Relaxed structures from a DFT study of the aqueous equilibrium [Hg(NH3)3(H2O)2]²⁺ + NH3 ⇌ [Hg(NH3)4]²⁺ + 2 H2O

They can include metastable forms and fragments. Learned potentials proposed many of the starting structures.

A dissolved species (12 H, 1 Hg and 4 N atoms, charge +2, singlet), relaxed in B3LYP-D4 in a continuum of water:
17
pbc="F F F"
Hg 0.007 0.006 -0.011
N -0.832 -0.586 2.055
H -1.832 -0.38 2.123
H -0.71 -1.586 2.233
H -0.36 -0.079 2.808
N -1.105 1.88 -0.755
H -1.159 1.901 -1.776
H -2.061 1.91 -0.394
H -0.633 2.736 -0.453
N -0.321 -1.735 -1.483
H -0.332 -1.406 -2.451
H 0.422 -2.434 -1.402
H -1.211 -2.209 -1.306
N 2.259 0.443 0.18
H 2.565 1.131 -0.512
H 2.814 -0.405 0.04
H 2.487 0.813 1.106

A dissolved species (12 H, 1 Hg and 4 N atoms, charge +2, singlet), relaxed in B3LYP-D4 in a continuum of water:
17
pbc="F F F"
Hg -0.013 0.002 0.01
N -1.165 0.694 1.877
H -2.169 0.523 1.78
H -0.846 0.197 2.713
H -1.036 1.695 2.043
N 2.226 0.462 0.321
H 2.789 0.119 -0.461
H 2.39 1.469 0.402
H 2.581 0.022 1.174
N -0.284 -2.261 -0.334
H -1.264 -2.497 -0.506
H 0.028 -2.803 0.476
H 0.257 -2.578 -1.143
N -0.781 1.107 -1.861
H -1.778 0.935 -2.01
H -0.286 0.797 -2.702
H -0.65 2.118 -1.78

A dissolved species (12 H, 1 Hg and 4 N atoms, charge +2, singlet), relaxed in B3LYP-D4 in a continuum of water:
17
pbc="F F F"
Hg 0.008 -0.031 0.004
N 0.852 1.811 1.111
H 0.369 2.666 0.826
H 0.743 1.718 2.124
H 1.849 1.939 0.918
N 0.378 0.194 -2.26
H 0.137 1.136 -2.582
H -0.187 -0.468 -2.797
H 1.359 0.028 -2.496
N 1.039 -1.937 0.768
H 1.664 -1.728 1.55
H 1.597 -2.376 0.032
H 0.355 -2.626 1.092
N -2.266 -0.078 0.382
H -2.716 -0.844 -0.126
H -2.705 0.795 0.078
H -2.477 -0.2 1.376

A dissolved species (12 H, 1 Hg and 4 N atoms, charge +2, singlet), relaxed in B3LYP-D4 in a continuum of water:
17
pbc="F F F"
Hg -0.016 -0.006 0.016
N -0.101 2.083 -0.96
H -0.847 2.141 -1.657
H -0.274 2.811 -0.262
H 0.779 2.309 -1.43
N 0.799 -1.521 -1.521
H 0.182 -1.594 -2.333
H 1.724 -1.245 -1.859
H 0.885 -2.455 -1.112
N -2.121 -0.658 0.67
H -2.737 0.148 0.803
H -2.553 -1.265 -0.031
H -2.093 -1.176 1.552
N 1.42 0.094 1.814
H 2.35 0.41 1.528
H 1.078 0.743 2.527
H 1.527 -0.822 2.256

A dissolved species with 12 outer waters (36 H, 1 Hg, 4 N and 12 O atoms, charge +2, singlet), relaxed in B3LYP-D4 in a continuum of water:
53
pbc="F F F"
Hg -1.442 0.254 -0.216
N -2.247 0.105 1.936
H -3.218 0.403 2.04
H -2.16 -0.872 2.233
H -1.652 0.682 2.542
N -2.014 2.282 -1.06
H -1.538 2.423 -1.96
H -3.019 2.409 -1.189
H -1.668 2.986 -0.4
N -1.851 -1.717 -1.295
H -1.69 -1.594 -2.298
H -1.178 -2.404 -0.942
H -2.796 -2.078 -1.153
N 0.885 0.228 -0.122
H 1.269 1.139 -0.395
H 1.261 -0.478 -0.757
H 1.21 0.006 0.82
O 0.538 -3.224 -0.034
H 0.609 -4.205 -0.104
H 1.325 -2.931 0.492
O 2.604 -2.286 1.505
H 2.064 -1.731 2.125
H 3.155 -1.656 1.015
O 0.22 6.059 2.014
H 1.146 6.319 2.136
H -0.152 6.75 1.443
O -0.086 3.483 0.994
H 0.516 3.37 0.223
H 0.05 4.403 1.313
O -1.137 -2.688 2.135
H -0.618 -2.937 1.334
H -1.222 -3.505 2.649
O -0.266 -0.479 -3.71
H 0.382 -1.081 -3.263
H -0.238 -0.727 -4.646
O 1.395 -2.244 -2.47
H 1.084 -2.615 -1.608
H 2.328 -2.023 -2.334
O 0.1 1.666 3.007
H 0.086 2.329 2.268
H 0.318 2.17 3.804
O -0.077 2.211 -3.337
H 0.061 2.623 -4.202
H -0.093 1.233 -3.503
O 1.478 2.963 -1.225
H 2.224 3.512 -1.507
H 0.97 2.745 -2.046
O 0.872 -1.012 3.181
H 0.614 -0.069 3.068
H 0.096 -1.541 2.889
O 0.717 -5.971 -0.241
H -0.109 -6.419 0.001
H 0.894 -6.266 -1.149

A dissolved species with 12 outer waters (38 H, 1 Hg, 4 N and 13 O atoms, charge +2, singlet), relaxed in B3LYP-D4 in a continuum of water:
56
pbc="F F F"
Hg 0.119 -0.817 1.449
N -1.198 -1.761 3.177
H -2.036 -2.157 2.739
H -0.71 -2.506 3.677
H -1.502 -1.068 3.864
N -1.188 0.617 0.328
H -1.271 0.324 -0.646
H -2.129 0.65 0.741
H -0.783 1.563 0.341
N 0.621 -2.826 0.383
H 1.484 -2.766 -0.163
H 0.725 -3.59 1.053
H -0.151 -3.057 -0.249
N 2.069 -0.153 2.435
H 2.87 -0.553 1.94
H 2.127 -0.454 3.41
H 2.151 0.875 2.407
O 1.835 0.156 -1.032
H 1.053 -0.262 -1.46
H 1.84 1.07 -1.389
O 3.327 -2.077 -1.24
H 2.949 -1.163 -1.174
H 4.265 -1.962 -1.454
O -2.051 -2.674 -1.108
H -2.598 -2.458 -0.311
H -2.645 -3.152 -1.706
O 1.305 2.662 -2.096
H 0.613 2.286 -2.694
H 1.853 3.278 -2.635
O 0.245 3.251 0.307
H 0.634 3.135 -0.6
H -0.195 4.113 0.298
O 1.678 -2.907 -3.285
H 2.333 -2.701 -2.574
H 1.429 -3.832 -3.14
O -0.223 -1.103 -2.435
H -0.92 -1.606 -1.954
H 0.384 -1.785 -2.812
O -0.586 1.349 -3.591
H -1.498 1.638 -3.438
H -0.533 0.44 -3.204
O -3.756 0.457 1.827
H -3.441 0.707 2.729
H -4.582 0.945 1.689
O -2.754 1.198 4.275
H -2.853 0.557 4.996
H -1.799 1.368 4.229
O 2.067 2.8 2.306
H 1.442 3.011 1.57
H 2.908 3.202 2.042
O 2.917 4.411 -3.512
H 2.485 5.264 -3.679
H 3.162 4.089 -4.394
O -3.481 -2.172 1.169
H -4.338 -2.623 1.197
H -3.671 -1.228 1.397
